Relaxed structures: I-42m NiSi3P4(101) on P63mc ZnO(11-20)

2 cells of NiSi3P4(101) on 2 of ZnO(11-20), with [010] along [0001]; the film is strained by +0.9% and −3.1% in the plane and +0.7% along its normal. The learned potential PET-MAD placed the film on the substrate, for up to three pairs of terminations. DFT then relaxed up to 6 Å on each side of the interface, with the rest of the substrate held and the rest of the film rigid, and the same atoms of each slab alone.

The interface (10 Ni, 56 O, 40 P, 30 Si and 56 Zn atoms), relaxed in r2SCAN+rVV10:
192
Lattice="5.2019 0 0 0 11.1961 0 0 0 60.48" pbc="T T F"
O 3.242 0.98 7.62
O 0.642 4.628 7.623
O 3.242 6.578 7.62
O 0.642 10.227 7.623
Zn 5.065 0.711 7.866
Zn 2.465 4.895 7.868
Zn 5.065 6.309 7.866
Zn 2.465 10.493 7.868
O 0.631 1.843 9.242
Zn 2.601 1.911 9.191
Zn 0 3.692 9.189
O 3.232 3.761 9.241
O 0.631 7.442 9.242
Zn 2.601 7.509 9.191
Zn 0 9.29 9.189
O 3.232 9.359 9.241
O 3.218 0.95 10.838
O 0.618 4.651 10.839
O 3.218 6.548 10.838
O 0.618 10.249 10.839
Zn 5.193 0.916 10.872
Zn 2.592 4.683 10.874
Zn 5.193 6.514 10.872
Zn 2.592 10.281 10.874
O 0.627 1.866 12.461
Zn 2.603 1.866 12.461
Zn 0.002 3.732 12.461
O 3.228 3.732 12.461
O 0.627 7.464 12.461
Zn 2.603 7.464 12.461
Zn 0.002 9.33 12.461
O 3.228 9.33 12.461
Zn 0.002 0.933 14.077
O 3.228 0.933 14.077
O 0.627 4.665 14.077
Zn 2.603 4.665 14.077
Zn 0.002 6.531 14.077
O 3.228 6.531 14.077
O 0.627 10.263 14.077
Zn 2.603 10.263 14.077
O 0.627 1.866 15.693
Zn 2.603 1.866 15.693
Zn 0.002 3.732 15.693
O 3.228 3.732 15.693
O 0.627 7.464 15.693
Zn 2.603 7.464 15.693
Zn 0.002 9.33 15.693
O 3.228 9.33 15.693
Zn 0.002 0.933 17.309
O 3.228 0.933 17.309
O 0.627 4.665 17.309
Zn 2.603 4.665 17.309
Zn 0.002 6.531 17.309
O 3.228 6.531 17.309
O 0.627 10.263 17.309
Zn 2.603 10.263 17.309
O 0.627 1.866 18.925
Zn 2.603 1.866 18.925
Zn 0.002 3.732 18.925
O 3.228 3.732 18.925
O 0.627 7.464 18.925
Zn 2.603 7.464 18.925
Zn 0.002 9.33 18.925
O 3.228 9.33 18.925
Zn 0.002 0.933 20.541
O 3.228 0.933 20.541
O 0.627 4.665 20.541
Zn 2.603 4.665 20.541
Zn 0.002 6.531 20.541
O 3.228 6.531 20.541
O 0.627 10.263 20.541
Zn 2.603 10.263 20.541
O 0.627 1.866 22.157
Zn 2.603 1.866 22.157
Zn 0.002 3.732 22.157
O 3.228 3.732 22.157
O 0.627 7.464 22.157
Zn 2.603 7.464 22.157
Zn 0.002 9.33 22.157
O 3.228 9.33 22.157
O 0.627 10.295 23.748
Zn 2.596 10.327 23.711
O 3.218 0.988 23.791
Zn 5.19 0.96 23.786
O 0.63 4.677 23.763
Zn 2.606 4.655 23.793
Zn 0.007 6.537 23.761
O 3.24 6.519 23.761
O 3.242 9.315 25.266
O 0.624 1.9 25.38
Zn 2.592 1.95 25.442
Zn 5.172 3.733 25.353
O 0.663 7.51 25.365
Zn 2.64 7.461 25.371
Zn 5.2 9.37 25.354
O 3.207 3.832 25.486
Zn 2.61 10.45 26.709
Zn 0.06 6.506 26.893
O 0.633 10.372 26.932
O 3.235 1.024 26.976
Zn 5.142 1.074 27.029
O 0.617 4.63 26.96
O 3.308 6.564 27.005
Zn 2.559 4.708 27.139
O 3.274 9.601 28.343
O 1.004 7.086 28.607
Zn 2.875 7.695 28.575
Zn 0.079 9.701 28.611
O 0.344 2.146 28.684
Zn 5.026 4.028 28.683
O 3.055 3.999 29.028
Zn 2.504 10.965 29.521
Si 0.28 6.13 29.755
P 1.168 1.585 29.997
Si 2.488 3.374 30.438
P 3.943 7.406 30.615
Si 5.176 9.262 30.895
P 1.435 5.127 31.434
P 3.837 10.938 31.427
Ni 0.092 1.307 31.849
Ni 2.525 6.811 32.082
P 3.876 2.847 32.298
P 1.353 8.541 32.547
Si 5.176 4.551 33.029
Si 2.628 10.294 33.149
P 1.206 0.78 33.596
P 3.864 6.316 33.638
Si 2.609 2.416 34.165
Si 5.191 8.027 34.239
P 1.216 4.028 34.884
P 3.831 9.652 34.944
Si 5.181 0.182 35.418
Si 2.58 5.78 35.418
P 3.893 1.932 36.004
P 1.292 7.53 36.004
Ni 5.192 3.534 36.581
Ni 2.591 9.132 36.581
P 3.893 5.135 37.154
P 1.292 10.733 37.154
Si 2.579 1.286 37.741
Si 5.18 6.884 37.741
P 1.214 3.002 38.25
P 3.815 8.6 38.25
Si 2.57 4.647 38.902
Si 5.171 10.245 38.902
P 3.816 0.695 39.556
P 1.215 6.293 39.556
Si 5.181 2.411 40.064
Si 2.58 8.009 40.064
P 3.893 4.162 40.649
P 1.292 9.76 40.649
Ni 2.591 0.165 41.227
Ni 5.192 5.763 41.227
P 1.292 1.766 41.8
P 3.893 7.364 41.8
Si 2.579 3.515 42.387
Si 5.18 9.113 42.387
P 1.214 5.231 42.896
P 3.815 10.829 42.896
Si 5.171 1.279 43.548
Si 2.57 6.877 43.548
P 3.816 2.924 44.201
P 1.215 8.523 44.201
Si 5.181 4.641 44.71
Si 2.58 10.239 44.71
P 1.292 0.793 45.295
P 3.893 6.391 45.295
Ni 2.591 2.395 45.873
Ni 5.192 7.993 45.873
P 1.292 3.996 46.446
P 3.893 9.594 46.446
Si 5.18 0.147 47.033
Si 2.579 5.745 47.033
P 3.888 1.907 47.487
P 1.209 7.477 47.586
Si 0.015 3.561 48.214
Si 2.608 9.115 48.248
P 3.809 5.178 48.848
P 1.226 10.789 48.836
Si 2.661 1.306 49.264
Si 5.164 6.882 49.455
P 1.467 3.116 49.881
P 3.832 8.661 50.11
Ni 2.793 4.672 50.656
Ni 0.202 10.207 50.721
P 3.81 0.706 51.098
P 1.105 6.036 51.182
Si 1.724 8.402 51.295
Si 0.113 2.464 51.592
Si 1.628 0.479 51.996
P 4.501 4.621 52.054
P 1.082 9.75 52.927

The strained slab of I-42m NiSi3P4(101) alone (10 Ni, 40 P and 30 Si atoms), relaxed in r2SCAN+rVV10:
80
Lattice="5.2019 0 0 0 11.1961 0 0 0 38.4" pbc="T T F"
P 3.679 7.581 7.508
P 1.818 1.602 8.22
Si 4.247 5.646 8.424
Si 2.667 3.654 8.817
Si 4.4 8.907 9.123
P 3.832 11.183 9.229
P 1.21 5.446 9.328
Ni 0.252 1.475 9.743
Ni 2.843 7.108 9.685
P 1.279 8.632 10.324
P 4.069 3.002 10.495
Si 2.629 10.43 10.959
Si 0.083 4.787 11.15
P 1.245 0.918 11.57
P 3.863 6.52 11.564
Si 2.66 2.537 12.199
Si 0.051 8.176 12.188
P 3.842 9.811 12.841
P 1.314 4.183 12.925
Si 0.027 0.341 13.394
Si 2.628 5.939 13.394
P 3.942 2.092 13.98
P 1.341 7.69 13.98
Ni 0.039 3.693 14.557
Ni 2.64 9.291 14.557
P 3.942 5.294 15.13
P 1.341 10.892 15.13
Si 2.628 1.445 15.717
Si 0.027 7.043 15.717
P 1.263 3.161 16.227
P 3.864 8.759 16.227
Si 2.618 4.807 16.878
Si 0.017 10.405 16.878
P 3.865 0.854 17.532
P 1.264 6.452 17.532
Si 0.027 2.571 18.04
Si 2.628 8.169 18.04
P 3.942 4.321 18.625
P 1.341 9.919 18.625
Ni 2.64 0.325 19.203
Ni 0.039 5.922 19.203
P 1.341 1.926 19.776
P 3.942 7.524 19.776
Si 2.628 3.674 20.363
Si 0.027 9.273 20.363
P 1.263 5.391 20.872
P 3.864 10.989 20.872
Si 0.017 1.438 21.524
Si 2.618 7.036 21.524
P 3.865 3.084 22.177
P 1.264 8.682 22.177
Si 0.027 4.8 22.686
Si 2.628 10.398 22.686
P 1.341 0.953 23.271
P 3.942 6.551 23.271
Ni 2.64 2.554 23.849
Ni 0.039 8.152 23.849
P 1.341 4.155 24.422
P 3.942 9.753 24.422
Si 0.027 0.306 25.009
Si 2.628 5.904 25.009
P 3.936 2.066 25.464
P 1.257 7.637 25.562
Si 0.064 3.72 26.19
Si 2.657 9.274 26.224
P 3.858 5.337 26.824
P 1.274 10.948 26.812
Si 2.71 1.465 27.24
Si 0.011 7.042 27.431
P 1.515 3.275 27.857
P 3.88 8.82 28.087
Ni 2.841 4.832 28.632
Ni 0.25 10.366 28.697
P 3.858 0.865 29.074
P 1.153 6.195 29.158
Si 1.772 8.561 29.271
Si 0.162 2.623 29.568
Si 1.677 0.638 29.972
P 4.55 4.78 30.03
P 1.13 9.909 30.903

The interface (10 Ni, 56 O, 40 P, 30 Si and 56 Zn atoms), relaxed in r2SCAN+rVV10:
192
Lattice="5.2019 0 0 0 11.1961 0 0 0 60.48" pbc="T T F"
O 3.242 0.98 7.89
O 0.642 4.628 7.893
O 3.242 6.578 7.89
O 0.642 10.227 7.893
Zn 5.065 0.711 8.136
Zn 2.465 4.895 8.138
Zn 5.065 6.309 8.136
Zn 2.465 10.493 8.138
O 0.631 1.843 9.512
Zn 2.601 1.911 9.461
Zn 0 3.692 9.459
O 3.232 3.761 9.511
O 0.631 7.442 9.512
Zn 2.601 7.509 9.461
Zn 0 9.29 9.459
O 3.232 9.359 9.511
O 3.218 0.95 11.108
Zn 5.193 0.916 11.142
O 0.618 4.651 11.109
Zn 2.592 4.683 11.144
O 3.218 6.548 11.108
Zn 5.193 6.514 11.142
O 0.618 10.249 11.109
Zn 2.592 10.281 11.144
O 0.627 1.866 12.731
Zn 2.603 1.866 12.731
Zn 0.002 3.732 12.731
O 3.228 3.732 12.731
O 0.627 7.464 12.731
Zn 2.603 7.464 12.731
Zn 0.002 9.33 12.731
O 3.228 9.33 12.731
Zn 0.002 0.933 14.347
O 3.228 0.933 14.347
O 0.627 4.665 14.347
Zn 2.603 4.665 14.347
Zn 0.002 6.531 14.347
O 3.228 6.531 14.347
O 0.627 10.263 14.347
Zn 2.603 10.263 14.347
O 0.627 1.866 15.963
Zn 2.603 1.866 15.963
Zn 0.002 3.732 15.963
O 3.228 3.732 15.963
O 0.627 7.464 15.963
Zn 2.603 7.464 15.963
Zn 0.002 9.33 15.963
O 3.228 9.33 15.963
Zn 0.002 0.933 17.579
O 3.228 0.933 17.579
O 0.627 4.665 17.579
Zn 2.603 4.665 17.579
Zn 0.002 6.531 17.579
O 3.228 6.531 17.579
O 0.627 10.263 17.579
Zn 2.603 10.263 17.579
O 0.627 1.866 19.195
Zn 2.603 1.866 19.195
Zn 0.002 3.732 19.195
O 3.228 3.732 19.195
O 0.627 7.464 19.195
Zn 2.603 7.464 19.195
Zn 0.002 9.33 19.195
O 3.228 9.33 19.195
Zn 0.002 0.933 20.811
O 3.228 0.933 20.811
O 0.627 4.665 20.811
Zn 2.603 4.665 20.811
Zn 0.002 6.531 20.811
O 3.228 6.531 20.811
O 0.627 10.263 20.811
Zn 2.603 10.263 20.811
O 0.627 1.866 22.427
Zn 2.603 1.866 22.427
Zn 0.002 3.732 22.427
O 3.228 3.732 22.427
O 0.627 7.464 22.427
Zn 2.603 7.464 22.427
Zn 0.002 9.33 22.427
O 3.228 9.33 22.427
Zn 2.553 4.645 24.018
O 3.222 6.497 24.002
Zn 5.19 6.459 24.017
O 0.622 10.313 24.002
Zn 2.591 10.312 23.993
Zn 0.012 0.997 24.08
O 3.24 0.958 24.051
O 0.586 4.603 24.135
O 3.216 9.242 25.498
Zn 5.165 9.248 25.5
O 3.233 3.738 25.566
Zn 2.581 7.404 25.609
O 0.66 1.89 25.745
Zn 2.653 1.886 25.704
O 0.605 7.396 25.679
Zn 5.178 3.747 25.903
O 0.652 10.13 27.088
Zn 2.612 10.15 27.122
Zn 0.045 0.788 27.194
O 3.25 0.771 27.202
O 3.205 6.487 27.225
Zn 2.67 4.564 27.285
Zn 5.139 6.5 27.256
O 0.764 4.782 27.528
O 3.834 3.338 28.151
O 3.349 9.068 28.564
Zn 0.061 9.425 28.788
Zn 3.299 1.719 28.929
Zn 2.571 7.295 28.913
O 0.062 0.986 29.238
Zn 5.107 4.16 29.257
O 0.537 7.473 29.35
Ni 2.226 9.822 30
P 3.576 5.728 30.348
P 0.852 0.111 30.359
Si 4.994 7.356 30.854
Si 2.312 1.726 30.98
P 0.936 3.493 31.373
P 3.549 9.084 31.527
Si 2.289 5.173 32.073
Si 4.807 10.805 32.135
P 0.924 6.818 32.739
P 3.451 1.229 32.854
Si 4.822 2.97 33.227
Si 2.26 8.542 33.289
P 3.57 4.723 33.855
P 0.981 10.325 33.855
Ni 4.873 6.324 34.411
Ni 2.213 0.737 34.508
P 0.952 2.374 34.987
P 3.59 7.929 35.015
Si 2.254 4.109 35.597
Si 4.855 9.708 35.597
P 3.49 0.227 36.106
P 0.889 5.825 36.106
Si 4.846 1.873 36.758
Si 2.245 7.471 36.758
P 3.491 3.519 37.411
P 0.89 9.117 37.411
Si 4.855 5.235 37.92
Si 2.254 10.833 37.92
P 0.967 1.388 38.505
P 3.568 6.986 38.505
Ni 2.266 2.989 39.083
Ni 4.867 8.587 39.083
P 0.967 4.59 39.656
P 3.568 10.188 39.656
Si 4.855 0.741 40.243
Si 2.254 6.339 40.243
P 3.49 2.457 40.752
P 0.889 8.055 40.752
Si 4.846 4.103 41.404
Si 2.245 9.701 41.404
P 0.89 0.15 42.057
P 3.491 5.748 42.057
Si 2.254 1.866 42.566
Si 4.855 7.464 42.566
P 0.967 3.617 43.151
P 3.568 9.215 43.151
Ni 2.266 5.218 43.729
Ni 4.867 10.816 43.729
P 3.568 1.222 44.302
P 0.967 6.82 44.302
Si 4.855 2.97 44.889
Si 2.254 8.568 44.889
P 3.49 4.686 45.398
P 0.889 10.284 45.398
Si 2.245 0.734 46.05
Si 4.846 6.332 46.05
P 0.89 2.38 46.703
P 3.491 7.978 46.703
Si 2.254 4.096 47.212
Si 4.855 9.694 47.212
P 3.604 0.252 47.782
P 1.044 5.918 47.75
Ni 2.311 7.514 48.396
Ni 4.856 1.865 48.531
P 3.581 3.575 48.875
P 0.963 9.095 48.974
Si 4.821 5.345 49.411
Si 2.348 10.763 49.558
P 1.277 1.478 49.96
P 3.586 7.076 50.117
Si 2.367 3.283 50.765
Si 4.508 1.322 50.861
Si 5.008 8.703 50.9
P 0.827 4.827 51.204
P 3.609 10.487 51.395
Ni 3.929 5.093 51.715
Si 2.156 6.501 51.839
P 3.752 2.842 52.373
P 1.126 8.278 52.598

The strained slab of I-42m NiSi3P4(101) alone (10 Ni, 40 P and 30 Si atoms), relaxed in r2SCAN+rVV10:
80
Lattice="5.2019 0 0 0 11.1961 0 0 0 35.84" pbc="T T F"
P 3.815 5.519 6.748
P 1.114 10.954 6.919
Si 4.77 7.334 7.496
Ni 1.325 8.776 7.649
P 0.986 3.347 7.908
P 3.437 9.004 8.107
Si 1.919 1.307 8.418
Si 2.425 5.113 8.401
Si 4.953 10.554 8.565
P 1.032 6.744 9.211
P 3.869 1.167 9.345
Si 4.966 3.072 9.771
Si 2.244 8.483 9.915
P 3.563 4.721 10.332
P 0.987 10.251 10.439
Ni 2.285 0.746 10.79
Ni 4.916 6.303 10.912
P 1.026 2.357 11.528
P 3.659 7.904 11.571
Si 2.27 4.123 12.11
Si 4.87 9.721 12.11
P 3.506 0.241 12.62
P 0.904 5.839 12.62
Si 4.861 1.886 13.272
Si 2.26 7.484 13.272
P 3.506 3.532 13.925
P 0.905 9.13 13.925
Si 4.871 5.248 14.434
Si 2.27 10.846 14.434
P 0.983 1.401 15.019
P 3.583 6.999 15.019
Ni 2.282 3.002 15.596
Ni 4.883 8.6 15.596
P 0.983 4.603 16.169
P 3.583 10.201 16.169
Si 4.87 0.754 16.756
Si 2.27 6.352 16.756
P 3.506 2.47 17.266
P 0.904 8.068 17.266
Si 4.861 4.116 17.917
Si 2.26 9.714 17.917
P 0.905 0.163 18.571
P 3.506 5.761 18.571
Si 2.27 1.88 19.079
Si 4.871 7.478 19.079
P 0.983 3.63 19.665
P 3.583 9.228 19.665
Ni 2.282 5.231 20.242
Ni 4.883 10.83 20.242
P 3.583 1.235 20.815
P 0.983 6.833 20.815
Si 4.87 2.983 21.402
Si 2.27 8.582 21.402
P 3.506 4.699 21.912
P 0.904 10.297 21.912
Si 2.26 0.747 22.563
Si 4.861 6.345 22.563
P 0.905 2.393 23.217
P 3.506 7.991 23.217
Si 2.27 4.109 23.725
Si 4.871 9.707 23.725
P 3.619 0.265 24.295
P 1.059 5.931 24.264
Ni 2.326 7.528 24.909
Ni 4.871 1.878 25.045
P 3.596 3.588 25.388
P 0.978 9.108 25.488
Si 4.836 5.358 25.924
Si 2.363 10.776 26.071
P 1.293 1.492 26.473
P 3.601 7.089 26.631
Si 2.382 3.297 27.278
Si 4.524 1.335 27.374
Si 5.024 8.716 27.413
P 0.843 4.84 27.717
P 3.624 10.5 27.909
Ni 3.945 5.106 28.228
Si 2.171 6.514 28.352
P 3.768 2.855 28.887
P 1.142 8.292 29.111
